Relaxed surfaces of IrOsAl3 (Cmcm)

Miller indices refer to the conventional cell with roughly a = 4.4 Å, b = 14.1 Å, c = 4.4 Å. A slab's termination, or an adsorbate's site, needn't be the most stable one. Unless it was free, the lattice is the bulk crystal's, which may come from another functional.

A (001) slab (12 Al, 4 Ir and 4 Os atoms), relaxed in RPBE:
20
Lattice="4.4266 0 0 -2.2133 7.2273 0 0 0 21.0215" pbc="T T F"
Al 2.213 0.825 6.99
Al 2.213 6.475 7.059
Al 2.213 3.633 7.157
Os 0 2.139 7.304
Ir 0 5.089 7.311
Al 0 0.755 9.381
Ir 2.213 2.038 9.443
Al 0 3.606 9.442
Os 2.213 5.193 9.428
Al 0 6.463 9.358
Os 0 2.034 11.594
Al 2.213 3.621 11.579
Ir 0 5.19 11.578
Al 2.213 6.473 11.641
Al 2.213 0.764 11.664
Ir 2.213 2.138 13.71
Os 2.213 5.088 13.718
Al 0 3.594 13.865
Al 0 0.752 13.963
Al 0 6.403 14.032

A (001) slab with CO added as an adsorbate (24 Al, 1 C, 8 Ir, 1 O and 8 Os atoms), relaxed in RPBE with the first 20 atoms held:
42
Lattice="2.2133 7.2273 0 -8.8532 0 0 0 0 21.0215" pbc="T T F"
Al -6.64 0.825 5.74
Al -2.213 0.825 5.74
Al -6.64 6.475 5.809
Al -2.213 6.475 5.809
Al -6.64 3.633 5.907
Al -2.213 3.633 5.907
Os -4.427 2.139 6.054
Os 0 2.139 6.054
Ir -4.427 5.089 6.061
Ir 0 5.089 6.061
Al -4.427 0.755 8.131
Al 0 0.755 8.131
Al -4.427 6.463 8.108
Al 0 6.463 8.108
Ir -6.64 2.038 8.193
Ir -2.213 2.038 8.193
Al -4.427 3.606 8.192
Al 0 3.606 8.192
Os -6.64 5.193 8.178
Os -2.213 5.193 8.178
Os -4.424 2.046 10.346
Os 0.001 2.044 10.346
Al -6.638 3.598 10.345
Al -2.212 3.629 10.32
Al -6.635 0.761 10.39
Al -2.215 0.776 10.419
Ir -4.475 5.19 10.358
Ir 0.049 5.182 10.358
Al -6.644 6.51 10.376
Al -2.207 6.461 10.396
Ir -6.636 2.061 12.462
Ir -2.215 2.163 12.475
Os -2.212 5.064 12.457
Al -4.441 3.604 12.589
Al 0.019 3.602 12.594
Os -6.637 5.14 12.639
Al -4.398 0.764 12.721
Al -0.029 0.784 12.709
Al -4.385 6.451 12.741
Al -0.04 6.411 12.771
C -6.604 5.07 14.529
O -6.588 5.045 15.698
